Relaxed structures from a DFT study of interstitial F at the 1/2⟨110⟩ edge dislocation in Cu (Fm-3m)

They can include metastable forms and reference structures, such as a clean host or a free molecule. Learned potentials proposed many of the starting structures, and made any amorphous part.

The defect in the dipole's cell (Cu744F), relaxed in PBEsol with the first 502 atoms held:
745
Lattice="39.2928 0 0 0.0652 24.6673 2.1821 0 0 8.7284" pbc="T T T"
Cu 5.089 1.185 0.643
Cu 7.713 1.241 0.63
Cu 12.999 1.242 0.629
Cu 15.63 1.194 0.639
Cu 10.354 1.254 0.627
Cu 18.799 7.198 0.646
Cu 36.534 0.855 0.705
Cu 39.145 0.963 0.687
Cu 2.47 1.083 0.664
Cu 4.413 7.314 0.707
Cu 16.393 7.328 0.745
Cu 6.801 7.376 0.841
Cu 14.007 7.36 0.882
Cu 9.194 7.347 0.952
Cu 11.606 7.337 0.968
Cu 11.69 3.262 1.247
Cu 1.09 3.043 1.344
Cu 19.637 3.057 1.338
Cu 3.714 3.163 1.313
Cu 6.355 3.248 1.277
Cu 14.358 3.248 1.267
Cu 17.007 3.177 1.303
Cu 9.016 3.266 1.251
Cu 25.071 9.005 1.345
Cu 27.552 8.967 1.328
Cu 30.038 8.955 1.322
Cu 32.524 8.962 1.328
Cu 35.009 8.998 1.342
Cu 32.599 2.797 1.386
Cu 35.184 2.846 1.381
Cu 37.776 2.931 1.367
Cu 22.6 9.085 1.366
Cu 37.483 9.075 1.36
Cu 0.648 9.191 1.385
Cu 20.147 9.207 1.397
Cu 3.089 9.328 1.43
Cu 17.708 9.346 1.448
Cu 37.361 15.303 1.44
Cu 5.526 9.432 1.498
Cu 15.269 9.433 1.52
Cu 0.508 15.44 1.487
Cu 2.964 15.559 1.514
Cu 5.437 15.64 1.531
Cu 15.375 15.643 1.532
Cu 7.921 15.679 1.546
Cu 12.893 15.679 1.548
Cu 10.399 9.442 1.607
Cu 12.832 9.444 1.587
Cu 7.966 9.455 1.571
Cu 10.407 15.689 1.554
Cu 10.356 5.27 1.825
Cu 13.034 5.269 1.841
Cu 4.961 5.233 1.935
Cu 15.742 5.24 1.909
Cu 7.671 5.276 1.856
Cu 21.044 5.02 2.031
Cu 38.989 5.01 2.039
Cu 2.3 5.124 2.001
Cu 18.425 5.138 1.986
Cu 28.745 4.833 2.072
Cu 31.298 4.831 2.073
Cu 23.625 4.925 2.056
Cu 26.189 4.862 2.068
Cu 33.853 4.858 2.071
Cu 36.414 4.918 2.061
Cu 33.744 11.046 2.075
Cu 36.209 11.102 2.103
Cu 38.665 11.208 2.132
Cu 1.818 11.341 2.164
Cu 18.982 11.357 2.171
Cu 4.266 11.46 2.203
Cu 6.72 11.522 2.248
Cu 16.533 11.468 2.212
Cu 36.041 17.319 2.158
Cu 38.456 17.451 2.243
Cu 35.344 23.451 2.234
Cu 37.963 23.549 2.213
Cu 1.288 23.669 2.191
Cu 3.9 23.779 2.171
Cu 6.506 23.856 2.16
Cu 9.114 23.892 2.158
Cu 11.727 23.894 2.159
Cu 14.338 23.862 2.16
Cu 9.175 11.532 2.286
Cu 11.625 11.528 2.291
Cu 14.078 11.518 2.26
Cu 1.626 17.575 2.27
Cu 4.123 17.67 2.273
Cu 6.636 17.729 2.274
Cu 14.188 17.732 2.275
Cu 9.154 17.755 2.276
Cu 11.671 17.755 2.277
Cu 3.779 1.138 2.835
Cu 6.399 1.22 2.817
Cu 14.316 1.224 2.814
Cu 16.941 1.15 2.831
Cu 9.031 1.251 2.81
Cu 11.678 1.251 2.809
Cu 24.998 6.94 2.784
Cu 27.512 6.899 2.781
Cu 30.03 6.886 2.78
Cu 32.547 6.896 2.782
Cu 35.064 6.934 2.784
Cu 22.495 7.017 2.787
Cu 37.572 7.008 2.784
Cu 0.765 7.115 2.794
Cu 20.02 7.13 2.805
Cu 3.209 7.248 2.841
Cu 34.956 13.138 2.828
Cu 35.231 0.814 2.894
Cu 37.838 0.906 2.879
Cu 1.16 1.023 2.858
Cu 17.591 7.269 2.869
Cu 37.408 13.226 2.871
Cu 0.561 13.357 2.907
Cu 3.01 13.484 2.937
Cu 17.794 13.494 2.938
Cu 5.608 7.36 2.953
Cu 15.2 7.36 2.996
Cu 5.47 13.57 2.965
Cu 7.936 13.607 2.993
Cu 10.403 13.612 3.007
Cu 12.869 13.604 2.997
Cu 15.334 13.572 2.97
Cu 0.148 19.567 3.039
Cu 2.738 19.674 3.008
Cu 5.306 19.753 2.991
Cu 7.864 19.8 2.985
Cu 10.417 19.815 2.985
Cu 12.971 19.803 2.987
Cu 15.529 19.76 2.993
Cu 12.81 7.347 3.118
Cu 7.995 7.365 3.088
Cu 36.807 19.45 3.092
Cu 10.399 7.336 3.155
Cu 7.683 3.263 3.444
Cu 10.353 3.264 3.428
Cu 13.026 3.259 3.437
Cu 39.077 2.984 3.539
Cu 2.4 3.104 3.512
Cu 18.324 3.12 3.504
Cu 5.032 3.214 3.477
Cu 15.685 3.222 3.467
Cu 23.833 9.04 3.537
Cu 26.311 8.982 3.518
Cu 28.795 8.958 3.506
Cu 31.281 8.956 3.506
Cu 33.767 8.975 3.517
Cu 36.248 9.031 3.533
Cu 33.891 2.817 3.567
Cu 36.479 2.884 3.558
Cu 21.371 9.142 3.562
Cu 38.715 9.129 3.553
Cu 1.87 9.259 3.587
Cu 18.926 9.278 3.602
Cu 4.307 9.389 3.643
Cu 36.143 15.245 3.589
Cu 38.58 15.371 3.648
Cu 14.05 9.445 3.74
Cu 16.489 9.4 3.664
Cu 6.747 9.452 3.719
Cu 1.733 15.503 3.684
Cu 4.199 15.605 3.705
Cu 6.678 15.664 3.721
Cu 9.164 15.687 3.733
Cu 11.65 15.686 3.735
Cu 14.135 15.665 3.723
Cu 38.032 21.527 3.731
Cu 1.356 21.648 3.703
Cu 3.956 21.751 3.683
Cu 6.545 21.821 3.673
Cu 14.296 21.827 3.674
Cu 9.128 21.856 3.671
Cu 11.711 21.858 3.672
Cu 9.183 9.448 3.778
Cu 11.615 9.441 3.786
Cu 9.018 5.274 4.016
Cu 11.693 5.269 4.009
Cu 17.093 5.196 4.133
Cu 6.315 5.265 4.074
Cu 14.385 5.262 4.051
Cu 24.909 4.889 4.246
Cu 35.132 4.884 4.25
Cu 22.338 4.968 4.228
Cu 37.699 4.961 4.234
Cu 0.993 5.065 4.204
Cu 19.741 5.077 4.194
Cu 3.622 5.183 4.154
Cu 32.511 11.035 4.245
Cu 27.468 4.844 4.253
Cu 30.021 4.828 4.255
Cu 32.575 4.841 4.255
Cu 34.978 11.068 4.271
Cu 37.438 11.149 4.3
Cu 0.595 11.273 4.329
Cu 5.203 23.822 4.347
Cu 15.642 23.831 4.346
Cu 7.809 23.879 4.34
Cu 10.42 23.897 4.341
Cu 13.033 23.882 4.341
Cu 3.041 11.406 4.365
Cu 17.758 11.419 4.373
Cu 5.492 11.499 4.407
Cu 15.305 11.501 4.418
Cu 37.243 17.382 4.391
Cu 0.389 17.517 4.444
Cu 36.653 23.495 4.406
Cu 39.272 23.609 4.384
Cu 2.595 23.727 4.363
Cu 7.948 11.531 4.452
Cu 10.4 11.53 4.475
Cu 12.851 11.526 4.461
Cu 2.872 17.626 4.455
Cu 5.379 17.704 4.455
Cu 7.895 17.745 4.457
Cu 12.93 17.747 4.459
Cu 15.445 17.709 4.456
Cu 10.413 17.758 4.459
Cu 2.47 1.083 5.029
Cu 5.089 1.185 5.007
Cu 7.713 1.241 4.994
Cu 12.999 1.242 4.993
Cu 15.63 1.194 5.003
Cu 10.354 1.254 4.991
Cu 26.254 6.915 4.964
Cu 28.771 6.889 4.962
Cu 31.288 6.888 4.963
Cu 33.806 6.911 4.966
Cu 23.744 6.974 4.967
Cu 36.32 6.966 4.966
Cu 21.253 7.069 4.975
Cu 38.819 7.058 4.969
Cu 1.993 7.179 4.992
Cu 18.799 7.198 5.011
Cu 36.183 13.174 5.033
Cu 36.534 0.855 5.07
Cu 39.145 0.963 5.051
Cu 4.413 7.314 5.071
Cu 16.393 7.328 5.109
Cu 38.631 13.289 5.072
Cu 1.784 13.423 5.105
Cu 4.239 13.533 5.133
Cu 16.565 13.54 5.136
Cu 6.801 7.376 5.206
Cu 14.007 7.36 5.246
Cu 6.703 13.594 5.162
Cu 9.17 13.612 5.185
Cu 11.636 13.61 5.187
Cu 14.101 13.593 5.167
Cu 38.132 19.508 5.243
Cu 1.447 19.623 5.204
Cu 4.023 19.717 5.18
Cu 6.586 19.781 5.169
Cu 9.141 19.811 5.166
Cu 11.694 19.812 5.167
Cu 14.249 19.785 5.171
Cu 9.194 7.347 5.316
Cu 11.606 7.337 5.332
Cu 6.355 3.248 5.641
Cu 14.358 3.248 5.632
Cu 9.016 3.266 5.615
Cu 11.69 3.262 5.612
Cu 35.184 2.846 5.746
Cu 37.776 2.931 5.731
Cu 1.09 3.043 5.708
Cu 19.637 3.057 5.702
Cu 3.714 3.163 5.677
Cu 17.007 3.177 5.668
Cu 25.071 9.005 5.709
Cu 27.552 8.967 5.693
Cu 30.038 8.955 5.686
Cu 32.524 8.962 5.692
Cu 35.009 8.998 5.707
Cu 22.6 9.085 5.73
Cu 37.483 9.075 5.724
Cu 32.599 2.797 5.75
Cu 0.648 9.191 5.75
Cu 20.147 9.207 5.761
Cu 3.089 9.328 5.794
Cu 17.708 9.346 5.812
Cu 37.361 15.303 5.804
Cu 5.526 9.432 5.862
Cu 15.269 9.433 5.884
Cu 7.966 9.455 5.936
Cu 0.508 15.44 5.851
Cu 2.964 15.559 5.878
Cu 5.437 15.64 5.896
Cu 15.375 15.643 5.896
Cu 7.921 15.679 5.91
Cu 10.407 15.689 5.918
Cu 12.893 15.679 5.912
Cu 36.717 21.469 5.93
Cu 39.343 21.589 5.898
Cu 2.658 21.703 5.874
Cu 5.251 21.791 5.859
Cu 7.837 21.843 5.854
Cu 13.003 21.847 5.855
Cu 15.589 21.798 5.86
Cu 10.42 21.861 5.854
Cu 10.399 9.442 5.971
Cu 12.832 9.444 5.951
Cu 7.671 5.276 6.22
Cu 10.356 5.27 6.189
Cu 13.034 5.268 6.205
Cu 18.425 5.138 6.35
Cu 4.961 5.233 6.299
Cu 15.742 5.24 6.273
Cu 28.745 4.833 6.436
Cu 31.298 4.831 6.437
Cu 23.625 4.925 6.421
Cu 26.189 4.862 6.432
Cu 33.853 4.858 6.435
Cu 36.414 4.918 6.425
Cu 21.044 5.02 6.395
Cu 38.989 5.01 6.403
Cu 2.3 5.124 6.365
Cu 33.744 11.046 6.439
Cu 36.209 11.102 6.468
Cu 38.665 11.208 6.496
Cu 1.818 11.341 6.528
Cu 18.982 11.357 6.535
Cu 36.041 17.319 6.522
Cu 3.9 23.779 6.536
Cu 6.506 23.856 6.524
Cu 9.114 23.892 6.523
Cu 11.727 23.894 6.523
Cu 14.338 23.862 6.525
Cu 4.266 11.46 6.567
Cu 6.72 11.522 6.612
Cu 9.175 11.532 6.65
Cu 14.078 11.518 6.624
Cu 16.533 11.468 6.577
Cu 38.456 17.451 6.607
Cu 1.626 17.575 6.634
Cu 4.123 17.67 6.637
Cu 6.636 17.729 6.638
Cu 14.188 17.732 6.639
Cu 9.154 17.755 6.641
Cu 11.671 17.755 6.642
Cu 35.344 23.451 6.598
Cu 37.963 23.549 6.577
Cu 1.288 23.669 6.555
Cu 11.625 11.528 6.655
Cu 24.998 6.94 7.148
Cu 27.512 6.899 7.145
Cu 30.03 6.886 7.144
Cu 32.547 6.896 7.146
Cu 35.064 6.934 7.148
Cu 37.572 7.008 7.148
Cu 37.838 0.906 7.243
Cu 1.16 1.023 7.222
Cu 3.779 1.138 7.199
Cu 6.399 1.22 7.181
Cu 14.316 1.224 7.178
Cu 16.941 1.15 7.195
Cu 9.031 1.251 7.173
Cu 11.678 1.251 7.173
Cu 22.495 7.017 7.151
Cu 0.765 7.115 7.157
Cu 20.02 7.13 7.168
Cu 3.209 7.248 7.204
Cu 17.591 7.269 7.233
Cu 34.956 13.138 7.192
Cu 37.408 13.226 7.235
Cu 35.231 0.814 7.258
Cu 5.608 7.36 7.316
Cu 0.561 13.357 7.271
Cu 3.01 13.484 7.302
Cu 17.794 13.494 7.303
Cu 5.47 13.57 7.33
Cu 15.334 13.572 7.334
Cu 7.864 19.8 7.349
Cu 10.417 19.815 7.349
Cu 15.2 7.36 7.36
Cu 7.936 13.607 7.357
Cu 10.403 13.612 7.371
Cu 12.869 13.604 7.362
Cu 0.148 19.567 7.403
Cu 2.738 19.674 7.372
Cu 5.306 19.753 7.355
Cu 12.971 19.803 7.351
Cu 15.529 19.76 7.357
Cu 10.399 7.336 7.519
Cu 12.809 7.347 7.482
Cu 7.995 7.365 7.452
Cu 36.807 19.45 7.456
Cu 5.032 3.214 7.841
Cu 15.685 3.222 7.83
Cu 7.683 3.263 7.808
Cu 10.353 3.264 7.792
Cu 13.026 3.259 7.801
Cu 33.891 2.817 7.931
Cu 36.479 2.884 7.921
Cu 39.077 2.984 7.902
Cu 2.4 3.104 7.875
Cu 18.324 3.12 7.868
Cu 23.833 9.04 7.901
Cu 26.311 8.982 7.882
Cu 28.795 8.958 7.869
Cu 31.281 8.956 7.869
Cu 33.767 8.975 7.881
Cu 36.248 9.031 7.896
Cu 21.371 9.142 7.926
Cu 38.715 9.129 7.917
Cu 1.87 9.259 7.951
Cu 18.926 9.278 7.965
Cu 4.307 9.389 8.007
Cu 16.489 9.4 8.028
Cu 36.143 15.245 7.954
Cu 38.58 15.371 8.013
Cu 1.733 15.503 8.049
Cu 3.956 21.751 8.048
Cu 6.545 21.821 8.037
Cu 14.296 21.827 8.038
Cu 9.128 21.856 8.036
Cu 11.711 21.858 8.036
Cu 9.183 9.448 8.142
Cu 14.05 9.445 8.104
Cu 6.747 9.452 8.083
Cu 4.199 15.605 8.07
Cu 6.678 15.664 8.086
Cu 9.164 15.687 8.098
Cu 11.65 15.686 8.099
Cu 14.135 15.665 8.088
Cu 38.032 21.527 8.095
Cu 1.356 21.648 8.067
Cu 11.615 9.441 8.15
Cu 6.315 5.265 8.438
Cu 9.018 5.274 8.38
Cu 11.693 5.269 8.373
Cu 14.385 5.262 8.414
Cu 3.622 5.183 8.518
Cu 17.093 5.196 8.497
Cu 27.468 4.844 8.616
Cu 30.021 4.828 8.618
Cu 32.575 4.841 8.619
Cu 24.909 4.889 8.609
Cu 35.132 4.884 8.613
Cu 22.338 4.968 8.592
Cu 37.699 4.961 8.597
Cu 0.993 5.065 8.568
Cu 19.741 5.077 8.558
Cu 32.511 11.035 8.608
Cu 34.978 11.068 8.635
Cu 37.438 11.149 8.663
Cu 0.595 11.273 8.693
Cu 3.041 11.406 8.729
Cu 17.758 11.419 8.737
Cu 39.272 23.609 8.749
Cu 2.595 23.727 8.727
Cu 5.203 23.822 8.711
Cu 15.642 23.831 8.711
Cu 7.809 23.879 8.705
Cu 10.42 23.897 8.706
Cu 13.033 23.882 8.706
Cu 5.492 11.499 8.771
Cu 7.948 11.531 8.816
Cu 10.4 11.53 8.839
Cu 12.851 11.526 8.825
Cu 15.305 11.501 8.782
Cu 37.243 17.382 8.756
Cu 0.389 17.517 8.809
Cu 2.872 17.626 8.82
Cu 5.379 17.704 8.82
Cu 7.895 17.745 8.822
Cu 12.93 17.747 8.823
Cu 15.445 17.709 8.821
Cu 10.413 17.758 8.824
Cu 36.653 23.495 8.771
Cu 26.254 6.915 9.328
Cu 28.771 6.889 9.326
Cu 31.288 6.888 9.327
Cu 33.806 6.911 9.329
Cu 23.744 6.974 9.331
Cu 36.32 6.966 9.33
Cu 21.253 7.069 9.338
Cu 38.819 7.058 9.332
Cu 1.993 7.179 9.356
Cu 36.183 13.174 9.398
Cu 38.631 13.289 9.437
Cu 1.784 13.423 9.47
Cu 4.239 13.533 9.498
Cu 16.565 13.54 9.501
Cu 6.703 13.594 9.527
Cu 9.17 13.612 9.549
Cu 14.101 13.593 9.532
Cu 4.023 19.717 9.545
Cu 6.586 19.781 9.534
Cu 9.141 19.811 9.531
Cu 11.694 19.812 9.532
Cu 14.249 19.785 9.536
Cu 11.636 13.61 9.552
Cu 38.132 19.508 9.608
Cu 1.447 19.623 9.568
Cu 2.658 21.703 10.239
Cu 5.251 21.791 10.224
Cu 7.837 21.843 10.218
Cu 13.003 21.847 10.22
Cu 15.589 21.798 10.224
Cu 10.42 21.861 10.219
Cu 36.717 21.469 10.295
Cu 39.343 21.589 10.263
Cu 26.096 0.787 0.696
Cu 28.719 0.766 0.708
Cu 31.329 0.762 0.714
Cu 33.935 0.789 0.717
Cu 23.489 0.867 0.684
Cu 20.871 0.984 0.673
Cu 18.249 1.102 0.658
Cu 27.432 2.801 1.378
Cu 30.017 2.789 1.382
Cu 22.253 2.943 1.357
Cu 24.847 2.853 1.371
Cu 25.181 15.198 1.38
Cu 34.925 15.203 1.376
Cu 22.733 15.296 1.431
Cu 20.299 15.452 1.475
Cu 17.844 15.566 1.505
Cu 28.864 17.292 1.952
Cu 31.274 17.271 1.963
Cu 33.659 17.257 2.049
Cu 26.345 11.05 2.08
Cu 28.811 11.03 2.058
Cu 31.278 11.026 2.056
Cu 23.882 11.107 2.11
Cu 21.427 11.219 2.137
Cu 26.47 17.219 2.06
Cu 24.04 17.285 2.148
Cu 21.635 17.468 2.221
Cu 19.175 17.586 2.246
Cu 27.475 23.433 2.239
Cu 30.113 23.411 2.243
Cu 24.789 23.46 2.206
Cu 22.166 23.577 2.188
Cu 19.548 23.697 2.182
Cu 16.94 23.796 2.17
Cu 16.69 17.674 2.265
Cu 32.741 23.415 2.252
Cu 19.561 1.041 2.848
Cu 25.143 13.138 2.835
Cu 27.598 13.113 2.792
Cu 30.049 13.105 2.775
Cu 32.501 13.104 2.791
Cu 24.796 0.812 2.87
Cu 27.399 0.754 2.877
Cu 30.03 0.763 2.897
Cu 32.634 0.77 2.901
Cu 22.182 0.921 2.861
Cu 22.688 13.231 2.873
Cu 20.244 13.371 2.905
Cu 23.198 19.451 3.02
Cu 20.609 19.588 2.999
Cu 18.063 19.688 2.992
Cu 31.494 19.361 3.237
Cu 34.154 19.373 3.167
Cu 28.846 19.377 3.284
Cu 23.554 2.889 3.546
Cu 20.947 2.999 3.53
Cu 26.404 15.183 3.533
Cu 28.838 15.196 3.476
Cu 31.272 15.18 3.478
Cu 33.706 15.182 3.526
Cu 26.14 2.815 3.557
Cu 28.72 2.784 3.561
Cu 31.311 2.794 3.568
Cu 23.954 15.235 3.593
Cu 21.521 15.386 3.639
Cu 19.073 15.513 3.672
Cu 16.61 15.609 3.7
Cu 26.258 19.368 3.68
Cu 24.716 21.412 3.73
Cu 22.073 21.552 3.69
Cu 19.463 21.673 3.692
Cu 16.876 21.767 3.683
Cu 27.51 21.431 3.819
Cu 30.15 21.392 3.811
Cu 32.788 21.385 3.806
Cu 35.413 21.427 3.77
Cu 30.067 17.287 4.122
Cu 27.578 11.037 4.248
Cu 30.044 11.026 4.236
Cu 27.657 17.299 4.18
Cu 32.465 17.262 4.18
Cu 25.112 11.072 4.277
Cu 22.652 11.158 4.305
Cu 20.204 11.289 4.335
Cu 25.238 17.242 4.276
Cu 34.848 17.275 4.289
Cu 22.855 17.398 4.38
Cu 20.407 17.526 4.414
Cu 17.934 17.632 4.437
Cu 26.115 23.402 4.385
Cu 28.807 23.42 4.428
Cu 31.431 23.406 4.434
Cu 34.046 23.427 4.428
Cu 23.482 23.509 4.374
Cu 20.862 23.631 4.367
Cu 18.246 23.747 4.358
Cu 23.496 0.859 5.047
Cu 20.873 0.981 5.037
Cu 18.25 1.1 5.021
Cu 26.37 13.117 4.995
Cu 28.825 13.105 4.96
Cu 31.276 13.101 4.96
Cu 33.73 13.115 4.991
Cu 23.913 13.175 5.038
Cu 28.699 0.738 5.062
Cu 26.1 0.771 5.056
Cu 31.329 0.76 5.081
Cu 33.935 0.789 5.082
Cu 21.466 13.302 5.071
Cu 19.019 13.435 5.103
Cu 21.888 19.526 5.166
Cu 19.337 19.637 5.171
Cu 16.794 19.727 5.173
Cu 24.474 19.388 5.265
Cu 35.488 19.402 5.308
Cu 30.189 19.364 5.424
Cu 32.819 19.361 5.384
Cu 27.598 19.366 5.587
Cu 24.85 2.848 5.734
Cu 27.432 2.796 5.74
Cu 30.01 2.779 5.743
Cu 22.255 2.94 5.72
Cu 25.177 15.196 5.748
Cu 27.625 15.181 5.677
Cu 30.058 15.181 5.651
Cu 32.489 15.177 5.68
Cu 34.925 15.204 5.74
Cu 22.739 15.313 5.8
Cu 20.297 15.449 5.836
Cu 17.843 15.564 5.868
Cu 26.054 21.319 5.887
Cu 23.371 21.498 5.882
Cu 20.764 21.614 5.875
Cu 18.168 21.722 5.868
Cu 28.846 21.404 5.997
Cu 31.471 21.386 5.997
Cu 34.1 21.396 5.971
Cu 28.87 17.27 6.316
Cu 31.268 17.276 6.326
Cu 26.345 11.048 6.444
Cu 28.811 11.027 6.421
Cu 31.278 11.025 6.42
Cu 26.456 17.254 6.381
Cu 33.656 17.258 6.414
Cu 23.881 11.106 6.473
Cu 21.426 11.218 6.5
Cu 24.062 17.32 6.531
Cu 19.552 23.692 6.545
Cu 16.942 23.794 6.533
Cu 21.627 17.46 6.574
Cu 19.169 17.581 6.608
Cu 16.687 17.672 6.627
Cu 24.809 23.437 6.552
Cu 27.431 23.367 6.563
Cu 30.114 23.407 6.616
Cu 32.74 23.412 6.617
Cu 22.173 23.571 6.555
Cu 30.051 13.099 7.138
Cu 30.009 0.743 7.249
Cu 24.799 0.815 7.235
Cu 27.403 0.76 7.244
Cu 22.186 0.92 7.223
Cu 19.562 1.043 7.212
Cu 25.141 13.133 7.2
Cu 27.599 13.104 7.156
Cu 32.502 13.105 7.155
Cu 22.687 13.228 7.235
Cu 32.629 0.769 7.264
Cu 20.242 13.368 7.268
Cu 23.125 19.461 7.31
Cu 20.596 19.582 7.35
Cu 18.062 19.685 7.353
Cu 25.927 19.345 7.475
Cu 34.152 19.374 7.531
Cu 28.932 19.359 7.599
Cu 31.508 19.363 7.592
Cu 28.844 15.179 7.838
Cu 31.272 15.181 7.843
Cu 26.141 2.82 7.921
Cu 28.723 2.788 7.924
Cu 31.304 2.787 7.927
Cu 23.554 2.892 7.909
Cu 20.949 2.998 7.893
Cu 26.403 15.175 7.884
Cu 33.706 15.182 7.89
Cu 23.951 15.23 7.954
Cu 21.514 15.377 7.999
Cu 19.071 15.51 8.036
Cu 16.877 21.766 8.046
Cu 16.609 15.608 8.065
Cu 27.418 21.319 8.086
Cu 24.71 21.419 8.065
Cu 35.413 21.428 8.134
Cu 22.066 21.554 8.07
Cu 19.462 21.671 8.054
Cu 30.147 21.392 8.19
Cu 32.788 21.387 8.169
Cu 27.641 17.267 8.502
Cu 30.062 17.283 8.498
Cu 32.462 17.264 8.544
Cu 27.578 11.035 8.613
Cu 30.044 11.026 8.601
Cu 25.113 11.07 8.642
Cu 25.252 17.231 8.64
Cu 22.653 11.158 8.669
Cu 20.203 11.286 8.699
Cu 34.847 17.275 8.652
Cu 22.827 17.372 8.728
Cu 26.127 23.412 8.736
Cu 23.492 23.504 8.736
Cu 20.86 23.634 8.731
Cu 18.246 23.747 8.721
Cu 20.395 17.523 8.778
Cu 17.929 17.632 8.801
Cu 28.752 23.373 8.764
Cu 31.424 23.404 8.798
Cu 34.046 23.428 8.793
Cu 28.825 13.105 9.325
Cu 31.275 13.102 9.325
Cu 26.371 13.117 9.359
Cu 33.73 13.114 9.354
Cu 23.916 13.175 9.402
Cu 21.464 13.295 9.433
Cu 24.198 19.336 9.398
Cu 19.02 13.435 9.468
Cu 21.821 19.528 9.546
Cu 19.32 19.64 9.539
Cu 16.79 19.728 9.537
Cu 27.792 19.351 9.684
Cu 35.486 19.402 9.672
Cu 30.224 19.374 9.807
Cu 32.819 19.362 9.753
Cu 27.627 15.185 10.035
Cu 30.058 15.186 10.018
Cu 32.489 15.175 10.044
Cu 20.746 21.626 10.244
Cu 18.162 21.726 10.234
Cu 34.103 21.397 10.335
Cu 23.375 21.496 10.258
Cu 26.136 21.53 10.289
F 25.899 19.485 10.426
Cu 28.819 21.417 10.363
Cu 31.48 21.396 10.364
